Relaxed structures: Pbcn MgNb2O6(100) on Cmcm Ta3N5(110)

2 cells of MgNb2O6(100) on 1 of Ta3N5(110), with [010] along [1-10]; the film is strained by +2.4% and −3.7% in the plane and +0.8% along its normal. The learned potential PET-MAD placed the film on the substrate, for up to three pairs of terminations. DFT then relaxed up to 6 Å on each side of the interface, with the rest of the substrate held and the rest of the film rigid, and the same atoms of each slab alone.

The interface (12 Mg, 70 N, 24 Nb, 72 O and 42 Ta atoms), relaxed in r2SCAN+rVV10:
220
Lattice="5.4743 0 0 0 10.272 0 0 0 60.48" pbc="T T F"
N 0.017 5.902 7.481
N 0.022 9.509 7.483
N 0.725 2.568 7.785
Ta 0.86 7.705 8.017
Ta 1.366 0.642 8.202
Ta 1.364 4.5 8.202
N 2.422 6.398 8.324
N 2.427 9.009 8.32
N 3.302 1.212 8.684
N 3.303 3.927 8.679
Ta 4.069 5.758 8.96
Ta 4.071 9.65 8.962
Ta 4.644 2.568 9.237
N 5.16 7.705 9.508
N 0.367 0.751 9.77
N 0.366 4.384 9.769
N 3.914 5.898 11.075
N 3.913 9.512 11.075
N 4.569 2.568 11.331
Ta 4.955 7.702 11.534
Ta 0.092 0.607 11.762
Ta 0.092 4.526 11.762
N 0.919 6.36 12.115
N 0.922 9.046 12.116
N 1.83 1.224 12.383
N 1.83 3.912 12.383
Ta 2.659 5.753 12.696
Ta 2.659 9.655 12.696
Ta 3.265 2.568 12.925
N 3.649 7.704 13.071
N 4.333 0.757 13.329
N 4.333 4.379 13.329
N 2.53 5.893 14.718
N 2.53 9.515 14.718
N 3.214 2.568 14.977
Ta 3.597 7.704 15.122
Ta 4.203 0.617 15.351
Ta 4.203 4.519 15.351
N 5.033 6.36 15.665
N 5.033 9.048 15.665
N 0.459 1.224 16.006
N 0.459 3.912 16.006
Ta 1.289 5.753 16.32
Ta 1.289 9.655 16.32
Ta 1.895 2.568 16.549
N 2.278 7.704 16.694
N 2.962 0.757 16.953
N 2.962 4.379 16.953
N 1.159 5.893 18.342
N 1.159 9.515 18.342
N 1.843 2.568 18.6
Ta 2.226 7.704 18.745
Ta 2.832 0.617 18.975
Ta 2.832 4.519 18.975
N 3.662 6.36 19.289
N 3.662 9.048 19.289
N 4.563 1.224 19.629
N 4.563 3.912 19.629
Ta 5.392 5.753 19.943
Ta 5.392 9.655 19.943
Ta 0.524 2.568 20.172
N 0.907 7.704 20.317
N 1.591 0.757 20.576
N 1.591 4.379 20.576
N 5.263 5.893 21.965
N 5.263 9.515 21.965
N 0.472 2.568 22.224
Ta 0.856 7.704 22.369
Ta 1.462 0.617 22.598
Ta 1.462 4.519 22.598
N 2.291 6.36 22.912
N 2.291 9.048 22.912
N 3.192 1.224 23.253
N 3.192 3.912 23.253
Ta 4.021 5.753 23.567
Ta 4.021 9.655 23.567
Ta 4.627 2.568 23.796
N 5.011 7.704 23.941
N 0.221 0.757 24.2
N 0.221 4.379 24.2
N 3.892 5.893 25.588
N 3.892 9.515 25.588
N 4.576 2.568 25.847
Ta 4.959 7.704 25.992
Ta 0.091 0.617 26.222
Ta 0.091 4.519 26.222
N 0.919 6.359 26.531
N 0.925 9.047 26.518
N 1.819 1.216 26.879
N 1.823 3.911 26.858
Ta 2.647 5.75 27.186
Ta 2.649 9.65 27.176
Ta 3.248 2.566 27.423
N 3.645 7.702 27.579
N 4.326 0.761 27.819
N 4.325 4.376 27.824
N 2.471 5.869 29.19
N 2.448 9.508 29.198
N 3.126 2.58 29.466
Ta 3.578 7.681 29.65
Ta 4.247 0.576 29.847
Ta 4.207 4.449 29.843
N 5.059 9.025 30.135
N 0.488 3.848 30.411
N 4.911 6.293 30.422
N 0.357 1.218 30.771
Ta 1.381 5.683 30.835
Ta 1.424 9.562 30.834
Ta 1.971 2.579 31.108
N 2.18 7.674 31.128
N 2.923 0.731 31.34
N 2.891 4.393 31.415
Mg 4.271 6.134 32.46
Mg 4.54 0.966 32.675
O 0.704 5.547 32.901
O 0.706 0 33.21
O 2.123 2.4 33.393
O 4.716 7.79 33.409
O 4.798 2.738 33.463
O 3.266 5.186 33.841
O 2.071 7.674 33.799
O 3.349 10.226 33.862
Nb 1.663 0.836 34.523
Nb 1.577 6.063 34.504
Nb 3.614 3.447 34.592
Nb 3.669 8.511 34.648
O 1.835 4.256 35.659
O 3.278 1.779 35.76
O 3.242 6.855 35.848
O 1.929 9.457 35.772
O 0.575 1.704 35.897
O 0.514 6.868 35.925
O 4.668 4.295 35.975
O 4.714 9.44 36.027
Nb 4.354 0.847 37.144
Nb 0.902 3.421 37.148
Nb 4.356 5.995 37.167
Nb 0.912 8.566 37.155
O 4.792 2.475 38.076
O 0.486 5.051 38.074
O 4.792 7.611 38.076
O 0.486 10.188 38.074
O 3.247 0.008 38.295
O 2.023 2.588 38.304
O 3.247 5.144 38.295
O 2.023 7.724 38.304
Mg 1.73 0.853 39.426
Mg 3.556 3.417 39.429
Mg 1.73 5.989 39.426
Mg 3.556 8.553 39.429
O 3.263 1.685 40.556
O 2.04 4.265 40.562
O 3.263 6.821 40.556
O 2.04 9.401 40.562
O 0.493 1.794 40.781
O 4.797 4.353 40.784
O 0.493 6.93 40.781
O 4.797 9.489 40.784
Nb 4.372 0.842 41.703
Nb 0.931 3.412 41.702
Nb 4.372 5.978 41.703
Nb 0.931 8.548 41.702
O 4.704 2.558 42.887
O 0.59 5.123 42.887
O 4.704 7.694 42.887
O 0.59 10.259 42.887
O 1.966 2.556 43.1
O 3.329 5.125 43.101
O 1.966 7.692 43.1
O 3.329 10.261 43.101
Nb 1.633 0.844 44.283
Nb 3.67 3.414 44.287
Nb 1.633 5.98 44.283
Nb 3.67 8.55 44.287
O 3.23 1.797 45.207
O 2.061 4.355 45.203
O 3.23 6.933 45.207
O 2.061 9.491 45.203
O 0.527 1.681 45.437
O 4.78 4.263 45.428
O 0.527 6.817 45.437
O 4.78 9.399 45.428
Mg 4.466 0.853 46.562
Mg 0.82 3.417 46.561
Mg 4.466 5.989 46.562
Mg 0.82 8.553 46.561
O 0.506 0.006 47.696
O 4.763 2.584 47.691
O 0.506 5.142 47.696
O 4.763 7.72 47.691
O 2.056 2.472 47.912
O 3.223 5.052 47.914
O 2.056 7.608 47.912
O 3.223 10.188 47.914
Nb 1.633 0.843 48.833
Nb 3.651 3.426 48.832
Nb 1.633 5.979 48.833
Nb 3.651 8.562 48.832
O 3.343 1.738 50.017
O 1.959 4.284 50.046
O 3.343 6.874 50.017
O 1.959 9.42 50.046
O 4.679 4.248 50.236
O 4.679 9.384 50.236
O 0.668 1.672 50.298
O 0.668 6.808 50.298
Nb 4.354 0.822 51.388
Nb 4.354 5.958 51.388
Nb 1.029 3.359 51.496
Nb 1.029 8.495 51.496
O 4.999 2.271 52.436
O 4.999 7.407 52.436
O 3.104 0.231 52.512
O 0.166 4.718 52.502
O 3.104 5.367 52.512
O 0.166 9.854 52.502
O 2.249 2.824 52.669
O 2.249 7.96 52.669
Mg 3.9 3.699 53.035
Mg 3.9 8.835 53.035

The strained slab of Pbcn MgNb2O6(100) alone (12 Mg, 24 Nb and 72 O atoms), relaxed in r2SCAN+rVV10:
108
Lattice="5.4743 0 0 0 10.272 0 0 0 33.6" pbc="T T F"
Mg 4.093 1.082 6.729
Mg 4.093 6.218 6.729
O 0.268 0.202 7.142
O 0.268 5.338 7.142
O 2.357 2.099 7.297
O 4.896 2.745 7.282
O 2.357 7.235 7.297
O 4.896 7.881 7.282
O 3.002 4.788 7.356
O 3.001 9.924 7.356
Nb 1.495 0.736 8.309
Nb 1.495 5.872 8.309
Nb 3.65 3.339 8.409
Nb 3.65 8.475 8.409
O 1.87 4.192 9.496
O 1.87 9.328 9.496
O 3.319 1.64 9.563
O 3.319 6.776 9.563
O 0.572 1.677 9.753
O 4.665 4.263 9.781
O 0.572 6.813 9.753
O 4.665 9.399 9.781
Nb 4.351 0.803 10.96
Nb 0.892 3.365 10.964
Nb 4.351 5.939 10.96
Nb 0.892 8.501 10.964
O 4.785 2.427 11.882
O 0.479 5.004 11.879
O 4.785 7.563 11.882
O 0.479 10.14 11.879
O 2.016 2.54 12.109
O 3.24 5.096 12.1
O 2.016 7.676 12.109
O 3.24 10.232 12.1
Mg 1.723 0.805 13.231
Mg 3.549 3.369 13.234
Mg 1.723 5.941 13.231
Mg 3.549 8.505 13.234
O 3.256 1.637 14.361
O 2.033 4.217 14.367
O 3.256 6.773 14.361
O 2.033 9.353 14.367
O 0.486 1.746 14.586
O 4.79 4.306 14.589
O 0.486 6.882 14.586
O 4.79 9.442 14.589
Nb 4.365 0.794 15.508
Nb 0.924 3.364 15.507
Nb 4.365 5.931 15.508
Nb 0.924 8.5 15.507
O 4.697 2.51 16.692
O 0.583 5.075 16.692
O 4.697 7.646 16.692
O 0.583 10.211 16.692
O 1.959 2.509 16.905
O 3.322 5.077 16.906
O 1.959 7.645 16.905
O 3.322 10.213 16.906
Nb 1.626 0.796 18.088
Nb 3.663 3.366 18.092
Nb 1.626 5.932 18.088
Nb 3.663 8.502 18.092
O 3.223 1.749 19.012
O 2.054 4.307 19.008
O 3.223 6.885 19.012
O 2.054 9.443 19.008
O 0.52 1.633 19.242
O 4.773 4.215 19.233
O 0.52 6.769 19.242
O 4.773 9.351 19.233
Mg 4.459 0.805 20.367
Mg 0.813 3.369 20.366
Mg 4.459 5.941 20.367
Mg 0.813 8.505 20.366
O 4.756 2.537 21.496
O 0.499 5.095 21.501
O 4.756 7.673 21.496
O 0.499 10.231 21.501
O 2.049 2.424 21.717
O 3.216 5.004 21.719
O 2.049 7.561 21.717
O 3.216 10.14 21.719
Nb 1.626 0.796 22.638
Nb 3.644 3.378 22.637
Nb 1.626 5.932 22.638
Nb 3.644 8.514 22.637
O 3.336 1.69 23.822
O 3.336 6.826 23.822
O 1.952 4.236 23.851
O 1.952 9.372 23.851
O 4.672 4.2 24.041
O 4.672 9.336 24.041
O 0.661 1.624 24.104
O 0.661 6.76 24.104
Nb 4.347 0.774 25.193
Nb 4.347 5.91 25.193
Nb 1.022 3.311 25.302
Nb 1.022 8.447 25.302
O 4.992 2.223 26.241
O 4.992 7.359 26.241
O 3.097 0.183 26.317
O 0.159 4.67 26.307
O 3.097 5.319 26.317
O 0.159 9.806 26.307
O 2.242 2.777 26.474
O 2.242 7.913 26.474
Mg 3.893 3.652 26.84
Mg 3.893 8.788 26.84
